Relaxed surfaces of TaPd (P4/nmm)

Miller indices refer to the conventional cell with roughly a = 3.3 Å, c = 6.0 Å. A slab's termination, or an adsorbate's site, needn't be the most stable one. Unless it was free, the lattice is the bulk crystal's, which may come from another functional.

A (001) slab (6 Pd and 6 Ta atoms), relaxed in PBEsol:
12
Lattice="3.2782 0 0 0 3.2782 0 0 0 31.3325" pbc="T T F"
Pd 2.459 2.459 7.464
Ta 0.82 0.82 8.82
Ta 2.459 2.459 10.539
Pd 0.82 0.82 11.893
Pd 2.459 2.459 13.443
Ta 0.82 0.82 14.8
Ta 2.459 2.459 16.532
Pd 0.82 0.82 17.889
Pd 2.459 2.459 19.44
Ta 0.82 0.82 20.793
Ta 2.459 2.459 22.512
Pd 0.82 0.82 23.868

A (110) slab (14 Pd and 14 Ta atoms), relaxed in PBEsol:
28
Lattice="4.6361 0 0 0 5.997 0 0 0 28.8084" pbc="T T F"
Pd 2.318 2.15 7.457
Pd 0 3.847 7.457
Ta 0 0.867 7.553
Ta 2.318 5.13 7.553
Ta 2.318 0.874 9.752
Pd 0 2.232 9.772
Pd 2.318 3.765 9.772
Ta 0 5.123 9.752
Ta 0 0.871 12.092
Pd 2.318 2.222 12.089
Pd 0 3.775 12.089
Ta 2.318 5.126 12.092
Ta 2.318 0.868 14.404
Pd 0 2.225 14.404
Pd 2.318 3.772 14.404
Ta 0 5.129 14.404
Ta 0 0.871 16.716
Pd 2.318 2.222 16.719
Pd 0 3.775 16.719
Ta 2.318 5.126 16.716
Pd 0 2.232 19.036
Pd 2.318 3.765 19.036
Ta 2.318 0.874 19.056
Ta 0 5.123 19.056
Ta 0 0.867 21.255
Ta 2.318 5.13 21.255
Pd 2.318 2.15 21.351
Pd 0 3.847 21.351

A (212) slab (16 Pd and 16 Ta atoms), relaxed in PBEsol:
32
Lattice="6.8345 0 0 -1.5724 7.1597 0 0 0 24.2226" pbc="T T F"
Pd 1.512 1.374 7.587
Pd 6.058 3.08 7.556
Ta 1.831 6.636 7.704
Ta 4.027 4.9 7.779
Pd 5.998 0.238 8.644
Ta 1.728 3.747 8.732
Ta 4.053 2.051 8.839
Pd -0.295 5.549 8.769
Ta 1.762 0.745 10.056
Pd -0.228 2.552 10.189
Pd 4.475 4.352 10.246
Ta 2.515 6.185 10.244
Pd 4.425 1.406 11.394
Ta 0.165 4.932 11.394
Pd 5.018 6.793 11.39
Ta 2.45 3.178 11.482
Ta 0.212 1.91 12.741
Ta 2.497 0.156 12.829
Pd 5.072 3.682 12.828
Pd 2.906 5.454 12.833
Pd 5.021 0.736 13.977
Pd 2.89 2.535 14.033
Ta 5.41 6.063 13.979
Ta 0.9 4.343 14.166
Ta 5.444 3.037 15.384
Ta 0.934 1.34 15.491
Pd 1.385 6.698 15.454
Pd 3.499 4.85 15.579
Ta 5.469 0.188 16.444
Ta -0.742 5.611 16.518
Pd 1.15 3.714 16.635
Pd 3.439 2.007 16.667

A (102) slab (14 Pd and 14 Ta atoms), relaxed in PBEsol:
28
Lattice="3.2782 0 0 0 8.8855 0 0 0 28.3485" pbc="T T F"
Pd 2.459 6.064 7.516
Pd 0.82 8.372 7.523
Ta 2.459 1.677 7.595
Ta 0.82 3.97 7.71
Ta 2.459 8.111 9.587
Pd 0.82 5.982 9.743
Pd 2.459 3.731 9.801
Ta 0.82 1.611 9.876
Ta 2.459 5.686 11.861
Pd 2.459 1.291 11.98
Pd 0.82 3.555 12.017
Ta 0.82 8.056 12
Ta 2.459 3.271 14.111
Pd 2.459 7.786 14.108
Pd 0.82 1.147 14.241
Ta 0.82 5.662 14.237
Ta 2.459 0.877 16.349
Pd 2.459 5.378 16.332
Pd 0.82 7.643 16.368
Ta 0.82 3.247 16.488
Pd 0.82 5.203 18.547
Ta 2.459 7.322 18.473
Pd 2.459 2.951 18.605
Ta 0.82 0.822 18.762
Ta 2.459 4.963 20.639
Pd 2.459 0.561 20.825
Pd 0.82 2.869 20.832
Ta 0.82 7.256 20.753

A (105) slab (20 Pd and 20 Ta atoms), relaxed in PBEsol:
40
Lattice="3.2782 0 0 0 17.4538 0 0 0 27.5161" pbc="T T F"
Pd 0.82 0.437 7.509
Ta 2.459 2.462 8.382
Pd 0.82 14.943 8.557
Ta 0.82 4.563 9.324
Ta 2.459 16.931 9.335
Pd 0.82 11.866 9.655
Pd 2.459 6.578 9.943
Ta 2.459 13.861 10.382
Ta 0.82 1.585 10.46
Pd 0.82 8.744 10.763
Pd 2.459 3.578 11.182
Ta 2.459 10.751 11.486
Ta 0.82 15.966 11.482
Pd 0.82 5.67 11.989
Pd 2.459 0.492 12.262
Ta 0.82 12.893 12.533
Ta 2.459 7.697 12.631
Pd 0.82 2.562 13.158
Pd 2.459 14.9 13.284
Ta 0.82 9.812 13.671
Ta 2.459 4.587 13.845
Pd 0.82 16.954 14.232
Pd 2.459 11.837 14.358
Ta 0.82 6.702 14.885
Ta 2.459 1.507 14.984
Pd 0.82 13.907 15.254
Pd 2.459 8.73 15.527
Ta 0.82 3.648 16.03
Ta 2.459 15.888 16.034
Pd 0.82 10.821 16.334
Pd 2.459 5.656 16.753
Ta 0.82 0.538 17.134
Ta 2.459 12.814 17.056
Pd 0.82 7.821 17.573
Pd 2.459 2.533 17.861
Ta 2.459 9.836 18.192
Ta 0.82 14.923 18.181
Pd 2.459 16.91 18.959
Ta 0.82 11.938 19.134
Pd 2.459 13.963 20.007

A (213) slab (18 Pd and 18 Ta atoms), relaxed in PBEsol:
36
Lattice="7.3304 0 0 -1.4661 7.437 0 0 0 25.2093" pbc="T T F"
Pd 5.44 4.959 7.597
Ta 3.171 3.547 7.933
Pd 6.23 0.184 8.348
Ta 1.037 1.754 8.298
Pd 2.536 5.966 8.662
Ta 0.384 4.351 8.864
Ta 5.538 2.556 9.237
Pd 3.333 1.085 9.358
Pd -0.317 6.794 9.73
Ta 4.75 5.255 10.021
Ta 2.575 3.4 10.536
Pd 0.356 1.875 10.773
Pd 5.467 0.21 11
Ta 1.832 6.112 11.198
Ta -0.364 4.311 11.623
Pd 4.822 2.765 11.802
Pd 2.619 1.063 12.11
Ta -1.095 6.983 12.361
Ta 4.027 5.156 12.849
Pd 1.779 3.639 13.099
Pd 6.907 1.937 13.408
Ta 4.762 0.39 13.586
Ta 1.1 6.027 14.011
Pd 6.261 4.492 14.209
Pd 4.042 2.826 14.436
Ta 1.823 1.301 14.673
Ta 5.513 6.883 15.188
Pd 3.25 5.345 15.479
Pd 1.065 3.617 15.852
Ta 6.191 2.146 15.973
Ta 4.015 0.35 16.346
Pd 0.396 6.173 16.548
Ta 3.361 2.948 16.911
Pd 5.498 4.517 16.861
Ta 1.227 1.154 17.276
Pd 4.822 7.18 17.612

A (214) slab (20 Pd and 20 Ta atoms), relaxed in PBEsol:
40
Lattice="7.3304 0 0 2.9321 8.3877 0 0 0 24.8165" pbc="T T F"
Pd 2.524 6.452 7.613
Ta 0.951 2.372 7.832
Pd 6.209 0.785 8.006
Ta 7.603 4.985 8.1
Pd 6.943 7.537 8.513
Ta 5.476 3.274 8.632
Pd 3.335 1.776 8.733
Ta 4.803 5.991 8.955
Pd 1.147 0.162 9.481
Ta 2.616 4.231 9.47
Ta 9.161 7.036 9.97
Pd 7.658 2.79 10.223
Pd 5.456 1.163 10.609
Ta 6.962 5.28 10.754
Ta 6.237 8.028 11.015
Pd 4.782 3.798 11.108
Pd 2.628 2.113 11.512
Ta 4.038 6.309 11.668
Ta 0.359 0.697 12.048
Pd 1.896 4.759 12.014
Pd 6.901 3.254 12.803
Ta 8.437 7.315 12.768
Ta 4.759 1.704 13.148
Pd 6.168 5.9 13.304
Pd 4.015 4.214 13.709
Ta 5.492 8.372 13.802
Ta 1.834 2.733 14.063
Pd 3.341 6.849 14.208
Pd 8.469 5.222 14.594
Ta 6.965 0.977 14.846
Ta 6.181 3.781 15.347
Pd 7.65 7.85 15.335
Ta 3.994 2.021 15.861
Pd 5.461 6.236 16.084
Ta 3.32 4.738 16.185
Pd 1.853 0.475 16.304
Ta 1.194 3.028 16.716
Pd 2.587 7.227 16.811
Ta 7.845 5.64 16.984
Pd 6.273 1.561 17.203

A (313) slab (24 Pd and 24 Ta atoms), relaxed in PBEsol:
48
Lattice="6.8345 0 0 -1.5724 10.2468 0 0 0 25.7406" pbc="T T F"
Pd -0.831 8.641 7.552
Ta 5.607 0.14 7.998
Ta 3.371 1.913 8.077
Pd 1.52 3.847 8.208
Pd -0.743 5.64 8.344
Ta 4.07 7.412 8.797
Ta 1.76 9.112 8.882
Pd 1.286 0.69 9.031
Pd 5.998 2.558 9.082
Ta 4.096 4.372 9.509
Ta 1.77 6.042 9.659
Pd -0.252 7.782 10.064
Pd 4.462 9.562 10.366
Ta 4.087 1.178 10.502
Ta 1.784 2.904 10.562
Pd -0.209 4.671 10.891
Pd 4.456 6.431 11.24
Ta 2.459 8.206 11.495
Ta 0.172 9.999 11.552
Pd -0.212 1.625 11.753
Pd 4.455 3.386 11.975
Ta 2.458 5.096 12.338
Ta 0.159 6.816 12.508
Pd 5.029 8.619 12.818
Pd 4.468 0.18 12.923
Ta 2.503 1.983 13.233
Ta 0.204 3.702 13.403
Pd 5.041 5.413 13.766
Pd 2.874 7.174 13.987
Ta 0.203 0.593 14.245
Ta 0.918 9.047 14.189
Pd 5.041 2.368 14.5
Pd 2.871 4.128 14.85
Ta 0.878 5.895 15.178
Ta 5.41 7.621 15.238
Pd 3.462 9.484 15.375
Pd 2.914 1.017 15.676
Ta 0.892 2.757 16.081
Ta 5.4 4.427 16.232
Pd 3.499 6.241 16.659
Pd 1.376 8.109 16.709
Ta 5.427 1.387 16.943
Ta -0.671 9.934 16.859
Pd 3.405 3.159 17.397
Pd 1.142 4.952 17.533
Ta -0.709 6.886 17.663
Ta 3.89 8.659 17.742
Pd 3.493 0.158 18.189

A (104) slab (16 Pd and 16 Ta atoms), relaxed in PBEsol:
32
Lattice="3.2782 0 0 0 14.4192 0 0 0 26.4353" pbc="T T F"
Pd 0.82 0.74 7.504
Ta 2.459 2.839 8.184
Pd 0.82 12.29 8.804
Ta 0.82 5.005 8.968
Pd 2.459 7.063 9.441
Ta 2.459 14.334 9.39
Pd 0.82 9.282 10.121
Ta 0.82 2.117 10.319
Ta 2.459 11.331 10.717
Pd 2.459 4.165 10.89
Pd 0.82 6.314 11.545
Ta 0.82 13.541 11.607
Ta 2.459 8.379 12.059
Pd 2.459 1.175 12.201
Pd 0.82 3.311 12.934
Ta 0.82 10.562 12.962
Ta 2.459 5.377 13.473
Pd 2.459 12.628 13.501
Pd 0.82 0.344 14.234
Ta 0.82 7.56 14.376
Ta 2.459 2.398 14.829
Pd 2.459 9.625 14.89
Pd 0.82 11.774 15.545
Ta 0.82 4.608 15.718
Ta 2.459 13.822 16.116
Pd 2.459 6.657 16.315
Ta 0.82 1.606 17.045
Pd 0.82 8.876 16.994
Ta 2.459 10.934 17.467
Pd 2.459 3.65 17.631
Ta 0.82 13.1 18.251
Pd 2.459 0.78 18.932

A (201) slab (14 Pd and 14 Ta atoms), relaxed in PBEsol:
28
Lattice="3.2782 0 0 0 12.4339 0 0 0 25.557" pbc="T T F"
Pd 0.82 3.626 7.538
Ta 2.459 11.164 8.074
Ta 0.82 6.22 8.392
Pd 2.459 1.459 8.498
Pd 0.82 9.166 8.899
Ta 2.459 4.289 9.429
Ta 0.82 12.268 9.869
Pd 2.459 7.314 10.179
Pd 0.82 2.537 10.627
Ta 2.459 10.08 10.886
Ta 0.82 5.568 11.456
Pd 2.459 0.624 11.831
Pd 0.82 8.339 12.167
Ta 2.459 3.465 12.572
Ta 0.82 11.297 12.985
Pd 2.459 6.423 13.39
Pd 0.82 1.704 13.726
Ta 2.459 9.193 14.101
Ta 0.82 4.682 14.671
Pd 2.459 12.225 14.93
Pd 0.82 7.447 15.378
Ta 2.459 2.493 15.688
Ta 0.82 10.473 16.128
Pd 2.459 5.596 16.658
Pd 0.82 0.868 17.059
Ta 2.459 8.541 17.165
Ta 0.82 3.598 17.483
Pd 2.459 11.136 18.019

A (213) slab (18 Pd and 18 Ta atoms), relaxed in PBEsol:
36
Lattice="7.3304 0 0 -1.4661 7.437 0 0 0 25.1055" pbc="T T F"
Ta 6.775 0.062 7.823
Pd 3.165 5.905 7.752
Pd 1.067 4.033 8.056
Ta 6.107 2.622 8.407
Pd 0.408 6.709 8.578
Ta 3.998 0.834 8.738
Pd 5.485 5.14 9.16
Ta 3.318 3.522 9.359
Ta 1.155 1.637 9.643
Pd 6.181 0.181 10.262
Pd 2.524 5.929 10.393
Ta 0.376 4.326 10.509
Ta 5.48 2.588 11.087
Pd 3.318 1.036 11.244
Pd -0.285 6.709 11.367
Ta 4.756 5.291 11.775
Ta 2.579 3.43 12.138
Pd 0.435 1.817 12.226
Pd 5.429 0.283 12.88
Ta 1.819 6.108 12.967
Ta -0.357 4.246 13.331
Pd 4.684 2.829 13.739
Pd 2.547 1.064 13.861
Ta -1.082 6.949 14.019
Ta 4.022 5.212 14.596
Pd 1.874 3.608 14.713
Pd -0.316 1.92 14.844
Ta 4.71 0.464 15.462
Ta 1.081 6.015 15.747
Pd 6.244 4.397 15.946
Ta 1.866 1.266 16.367
Pd 3.99 2.829 16.528
Ta 5.622 6.915 16.699
Pd 3.331 5.505 17.05
Ta 6.42 2.038 17.282
Pd 1.234 3.633 17.353

A (116) slab (24 Pd and 24 Ta atoms), relaxed in PBEsol:
48
Lattice="4.6361 0 0 0 15.1462 0 0 0 29.0717" pbc="T T F"
Pd 0 0.286 7.677
Pd 2.318 13.135 8.409
Ta 2.318 0.599 8.846
Pd 0 11.142 9.347
Ta 0 13.807 9.665
Ta 0 1.495 10.304
Pd 2.318 9.078 10.272
Ta 2.318 11.725 10.615
Pd 0 7.039 11.142
Ta 2.318 14.579 11.229
Pd 2.318 2.139 11.331
Ta 0 9.646 11.547
Pd 2.318 4.929 11.995
Ta 0 12.47 12.174
Pd 0 0.058 12.441
Ta 2.318 7.578 12.471
Pd 0 2.908 12.753
Ta 2.318 10.358 13.118
Ta 0 5.507 13.313
Pd 2.318 13.049 13.388
Pd 2.318 0.711 13.775
Ta 2.318 3.372 14.089
Ta 0 8.239 14.082
Pd 0 10.932 14.334
Pd 0 13.712 14.738
Ta 0 1.259 14.99
Ta 2.318 6.126 14.983
Pd 2.318 8.786 15.297
Pd 2.318 11.595 15.683
Ta 0 3.991 15.759
Ta 2.318 14.286 15.954
Pd 0 6.59 16.319
Ta 2.318 1.919 16.601
Pd 0 9.44 16.631
Ta 0 12.174 16.898
Pd 2.318 4.569 17.077
Ta 0 14.998 17.524
Pd 2.318 7.359 17.741
Ta 2.318 10.065 17.843
Pd 0 2.459 17.93
Ta 2.318 12.919 18.457
Pd 2.318 0.42 18.8
Ta 0 8.003 18.767
Ta 0 10.837 19.407
Pd 0 13.502 19.725
Ta 2.318 8.899 20.225
Pd 2.318 11.509 20.663
Pd 0 9.212 21.395
